Relaxed crystal structures

LiZn4Hf4N8 (P3m1), no spin, relaxed in r2SCAN:
{"group": "P3m1", "cell": {"a": 6.554, "c": 5.322}, "sites": [["Zn", "1a", 0, 0, 0], ["Zn", "3d", 0.529, 0.471, 0.0136], ["Hf", "1c", "2/3", "1/3", 0.5199], ["Hf", "3d", 0.1656, 0.8344, 0.4404], ["N", "1a", 0, 0, 0.6411], ["N", "3d", 0.4906, 0.5094, 0.6526], ["N", "1b", "1/3", "2/3", 0.1973], ["N", "3d", 0.8343, 0.1657, 0.2179], ["Li", "1b", "1/3", "2/3", 0.8244]]}
